Relaxed structures: Pnma Sr2Si(010) on Pn-3m SiC2N4(111)

2 cells of Sr2Si(010) on 2 of SiC2N4(111), with [001] along [10-1]; the film is strained by +0.5% and −1.8% in the plane and +0.8% along its normal. The learned potential PET-MAD placed the film on the substrate, for up to three pairs of terminations. DFT then relaxed up to 6 Å on each side of the interface, with the rest of the substrate held and the rest of the film rigid, and the same atoms of each slab alone.

The interface (40 C, 80 N, 56 Si and 72 Sr atoms), relaxed in r2SCAN+rVV10:
248
Lattice="9.3895 0 0 0 16.2631 0 0 0 53.76" pbc="T T F"
N 8.855 0.623 6.868
N 4.161 8.755 6.868
C 9.133 0.301 7.988
C 4.439 8.433 7.988
C 7.15 3.517 8.146
N 8.308 3.932 8.054
C 2.455 11.649 8.146
N 3.613 12.063 8.054
N 6.016 3.112 8.18
N 1.472 5.182 8.244
N 1.321 11.244 8.18
N 6.167 13.313 8.244
C 2.371 4.34 8.346
Si 9.228 5.287 8.271
N 8.514 6.764 8.271
C 7.066 12.471 8.346
Si 4.534 13.419 8.271
N 3.819 14.895 8.271
N 3.306 3.602 8.395
C 8.805 7.964 8.389
N 8.001 11.734 8.395
C 4.111 16.096 8.389
N 4.302 0.99 8.491
N 8.996 9.121 8.491
Si 4.575 2.593 8.955
Si 9.269 10.725 8.955
N 4.748 8.079 9.156
N 0.054 16.21 9.156
N 4.727 2.706 10.594
N 0.033 10.837 10.594
Si 4.698 8.13 10.78
Si 0.003 16.261 10.78
N 3.333 7.343 11.426
N 6.06 7.33 11.42
N 1.365 15.461 11.42
N 8.028 15.474 11.426
N 0.006 1.569 11.45
N 4.701 9.701 11.45
C 0 2.711 11.81
C 4.695 2.711 11.81
C 2.347 6.776 11.81
C 7.042 6.776 11.81
C 0 10.842 11.81
C 4.695 10.842 11.81
C 2.347 14.908 11.81
C 7.042 14.908 11.81
N 0 3.844 12.211
N 1.366 6.21 12.211
N 8.024 6.21 12.211
N 4.695 11.975 12.211
N 3.329 14.341 12.211
N 6.061 14.341 12.211
Si 0 5.421 12.768
Si 4.695 13.553 12.768
N 4.695 2.711 13.012
N 0 10.842 13.012
N 0 5.421 14.441
N 4.695 13.553 14.441
Si 4.695 2.711 14.685
Si 0 10.842 14.685
N 3.329 1.922 15.243
N 6.061 1.922 15.243
N 4.695 4.288 15.243
N 1.366 10.053 15.243
N 8.024 10.053 15.243
N 0 12.419 15.243
C 2.347 1.355 15.643
C 7.042 1.355 15.643
C 0 5.421 15.643
C 4.695 5.421 15.643
C 2.347 9.487 15.643
C 7.042 9.487 15.643
C 0 13.553 15.643
C 4.695 13.553 15.643
N 1.366 0.789 16.044
N 8.024 0.789 16.044
N 4.695 6.554 16.044
N 3.329 8.92 16.044
N 6.061 8.92 16.044
N 0 14.686 16.044
Si 0 0 16.602
Si 4.695 8.132 16.602
N 0 5.421 16.845
N 4.695 13.553 16.845
N 0 0 18.275
N 4.695 8.132 18.275
Si 0 5.421 18.518
Si 4.695 13.553 18.518
N 1.366 4.632 19.076
N 8.024 4.632 19.076
N 0 6.998 19.076
N 3.329 12.764 19.076
N 6.061 12.764 19.076
N 4.695 15.13 19.076
C 0 0 19.477
C 4.695 0 19.477
C 2.347 4.066 19.477
C 7.042 4.066 19.477
C 0 8.132 19.477
C 4.695 8.132 19.477
C 2.347 12.197 19.477
C 7.042 12.197 19.477
N 4.691 1.138 19.863
N 6.06 3.505 19.886
N 9.383 9.243 19.943
N 1.369 11.624 19.874
N 8.025 11.621 19.853
N 3.306 3.512 19.956
Si 4.695 2.709 20.463
Si 9.387 10.847 20.466
N 4.624 8.225 20.68
N 9.369 16.221 20.681
N 6.691 6.775 21.867
C 7.776 6.26 22.039
N 8.855 5.724 22.137
Si 5.331 7.723 22.106
N 4.713 2.663 22.179
N 9.36 10.92 22.153
Si 0.225 15.832 22.278
N 1.576 14.865 22.576
N 5.415 11.499 22.809
C 2.513 14.135 22.828
C 5.589 2.152 22.928
N 2.169 5.522 22.922
C 5.551 10.313 22.901
N 5.995 14.224 22.944
C 7.144 14.596 22.904
C 3.136 6.24 22.955
N 4.163 6.903 23.041
N 8.287 15.016 22.988
C 0.437 2.211 23.085
N 0.617 3.403 23.134
N 5.747 9.101 23.064
C 0.018 11.663 23.13
N 3.395 13.346 23.091
N 0.31 1.004 23.173
Si 0.486 5.164 23.45
Si 5.014 12.96 23.724
N 6.322 1.703 23.762
N 0.065 12.302 24.164
Sr 3.203 3.228 24.341
Sr 2.315 11.716 25.295
Sr 5.418 16.017 25.289
Sr 5.119 7.828 25.432
Sr 7.721 2.983 25.605
Sr 0.101 14.842 25.599
Sr 7.949 11.013 25.879
Si 5.248 12.81 25.949
Si 2.557 0.597 26.015
Si 5.208 4.789 26.074
Sr 9.292 6.809 26.126
Si 2.315 8.784 26.142
Si 7.036 0.55 28.078
Sr 4.38 2.446 28.097
Si 0.574 12.762 28.144
Sr 0.66 1.508 28.226
Sr 3.114 6.378 28.197
Si 7.028 8.753 28.161
Sr 4.382 10.525 28.24
Sr 3.177 14.685 28.217
Sr 6.96 13.692 28.311
Si 0.409 4.646 28.428
Sr 6.859 5.544 28.395
Sr 0.652 9.591 28.435
Si 2.377 0.685 30.872
Sr 7.806 2.84 30.873
Sr 2.199 3.924 30.871
Si 5.223 4.768 30.87
Sr 9.18 6.894 30.872
Sr 5.417 8.002 30.872
Si 2.377 8.816 30.872
Sr 7.806 10.971 30.873
Sr 2.199 12.055 30.871
Si 5.223 12.9 30.87
Sr 9.18 15.026 30.872
Sr 5.417 16.133 30.872
Si 7.083 0.606 33.454
Sr 0.714 1.454 33.454
Sr 4.499 2.54 33.454
Si 0.538 4.695 33.453
Sr 6.886 5.508 33.454
Sr 3.123 6.613 33.453
Si 7.083 8.738 33.454
Sr 0.714 9.586 33.454
Sr 4.499 10.672 33.454
Si 0.538 12.827 33.453
Sr 6.886 13.639 33.454
Sr 3.123 14.744 33.453
Si 2.377 0.685 36.035
Sr 7.806 2.84 36.036
Sr 2.199 3.924 36.035
Si 5.223 4.768 36.034
Sr 9.18 6.894 36.036
Sr 5.417 8.002 36.035
Si 2.377 8.816 36.035
Sr 7.806 10.971 36.036
Sr 2.199 12.055 36.035
Si 5.223 12.9 36.034
Sr 9.18 15.026 36.036
Sr 5.417 16.133 36.035
Si 7.083 0.606 38.617
Sr 0.714 1.454 38.617
Sr 4.499 2.54 38.617
Si 0.538 4.695 38.617
Sr 6.886 5.508 38.617
Sr 3.123 6.613 38.616
Si 7.083 8.738 38.617
Sr 0.714 9.586 38.617
Sr 4.499 10.672 38.617
Si 0.538 12.827 38.617
Sr 6.886 13.639 38.617
Sr 3.123 14.744 38.616
Si 2.377 0.685 41.199
Sr 7.806 2.84 41.199
Sr 2.199 3.924 41.198
Si 5.223 4.768 41.197
Sr 9.18 6.894 41.199
Sr 5.417 8.002 41.199
Si 2.377 8.816 41.199
Sr 7.806 10.971 41.199
Sr 2.199 12.055 41.198
Si 5.223 12.9 41.197
Sr 9.18 15.026 41.199
Sr 5.417 16.133 41.199
Sr 0.73 1.501 43.715
Sr 6.866 5.567 43.722
Sr 0.73 9.633 43.715
Sr 6.866 13.698 43.722
Si 7.046 0.588 43.937
Sr 4.482 2.501 43.874
Si 0.552 4.654 43.93
Sr 3.119 6.568 43.855
Si 7.046 8.72 43.937
Sr 4.482 10.632 43.874
Si 0.552 12.786 43.93
Sr 3.119 14.7 43.855
Sr 7.836 2.913 46.064
Sr 9.157 6.979 46.062
Sr 7.836 11.044 46.064
Sr 9.157 15.11 46.062
Si 2.242 0.675 46.187
Si 5.357 4.738 46.203
Si 2.242 8.807 46.187
Si 5.357 12.869 46.203
Sr 2.574 3.709 46.788
Sr 5.018 7.765 46.793
Sr 2.574 11.84 46.788
Sr 5.018 15.897 46.793

The strained slab of Pnma Sr2Si(010) alone (36 Si and 72 Sr atoms), relaxed in r2SCAN+rVV10:
108
Lattice="9.3895 0 0 0 16.2631 0 0 0 34.56" pbc="T T F"
Sr 2.533 3.713 6.5
Sr 4.991 7.778 6.49
Sr 2.539 11.849 6.499
Sr 4.993 15.901 6.49
Si 5.313 4.755 7.149
Si 5.323 12.879 7.143
Si 2.22 0.687 7.156
Si 2.217 8.824 7.153
Sr 7.804 2.915 7.285
Sr 9.118 6.983 7.288
Sr 7.817 11.043 7.286
Sr 9.119 15.112 7.287
Si 7.027 0.602 9.402
Sr 4.449 2.5 9.434
Si 0.506 4.668 9.404
Sr 3.087 6.57 9.447
Si 7.03 8.735 9.405
Sr 4.452 10.634 9.434
Si 0.506 12.801 9.406
Sr 3.085 14.705 9.452
Sr 0.695 1.515 9.62
Sr 6.835 5.583 9.614
Sr 0.699 9.647 9.622
Sr 6.834 13.713 9.612
Si 2.343 0.703 12.123
Sr 7.772 2.858 12.124
Sr 2.165 3.942 12.123
Si 5.189 4.786 12.122
Sr 9.146 6.913 12.124
Sr 5.383 8.02 12.123
Si 2.343 8.835 12.123
Sr 7.772 10.989 12.124
Sr 2.165 12.073 12.123
Si 5.189 12.918 12.122
Sr 9.146 15.044 12.124
Sr 5.383 16.151 12.123
Si 7.049 0.624 14.705
Sr 0.68 1.473 14.705
Sr 4.465 2.558 14.705
Si 0.504 4.713 14.705
Sr 6.852 5.526 14.705
Sr 3.089 6.631 14.704
Si 7.049 8.756 14.705
Sr 0.68 9.604 14.705
Sr 4.465 10.69 14.705
Si 0.504 12.845 14.705
Sr 6.852 13.657 14.705
Sr 3.089 14.762 14.704
Si 2.343 0.703 17.287
Sr 7.772 2.858 17.287
Sr 2.165 3.942 17.286
Si 5.189 4.786 17.285
Sr 9.146 6.913 17.287
Sr 5.383 8.02 17.287
Si 2.343 8.835 17.287
Sr 7.772 10.989 17.287
Sr 2.165 12.073 17.286
Si 5.189 12.918 17.285
Sr 9.146 15.044 17.287
Sr 5.383 16.151 17.287
Si 7.049 0.624 19.869
Sr 0.68 1.473 19.869
Sr 4.465 2.558 19.869
Si 0.504 4.713 19.868
Sr 6.852 5.526 19.868
Sr 3.089 6.631 19.867
Si 7.049 8.756 19.869
Sr 0.68 9.604 19.869
Sr 4.465 10.69 19.869
Si 0.504 12.845 19.868
Sr 6.852 13.657 19.868
Sr 3.089 14.762 19.867
Si 2.343 0.703 22.45
Sr 2.165 3.942 22.449
Si 5.189 4.786 22.448
Sr 5.383 8.02 22.45
Si 2.343 8.835 22.45
Sr 2.165 12.073 22.449
Si 5.189 12.918 22.448
Sr 5.383 16.151 22.45
Sr 7.772 2.858 22.451
Sr 9.146 6.913 22.45
Sr 7.772 10.989 22.451
Sr 9.146 15.044 22.45
Sr 0.696 1.519 24.966
Sr 6.832 5.585 24.974
Sr 0.696 9.651 24.966
Sr 6.832 13.716 24.974
Sr 4.448 2.519 25.125
Sr 3.085 6.587 25.107
Sr 4.448 10.65 25.125
Sr 3.085 14.718 25.107
Si 7.012 0.607 25.188
Si 0.518 4.673 25.182
Si 7.012 8.738 25.188
Si 0.518 12.804 25.182
Sr 7.802 2.931 27.315
Sr 9.123 6.997 27.313
Sr 7.802 11.063 27.315
Sr 9.123 15.129 27.313
Si 2.208 0.693 27.439
Si 2.208 8.825 27.439
Si 5.323 4.756 27.454
Si 5.323 12.888 27.454
Sr 2.54 3.727 28.04
Sr 4.984 7.783 28.044
Sr 2.54 11.859 28.04
Sr 4.984 15.915 28.044
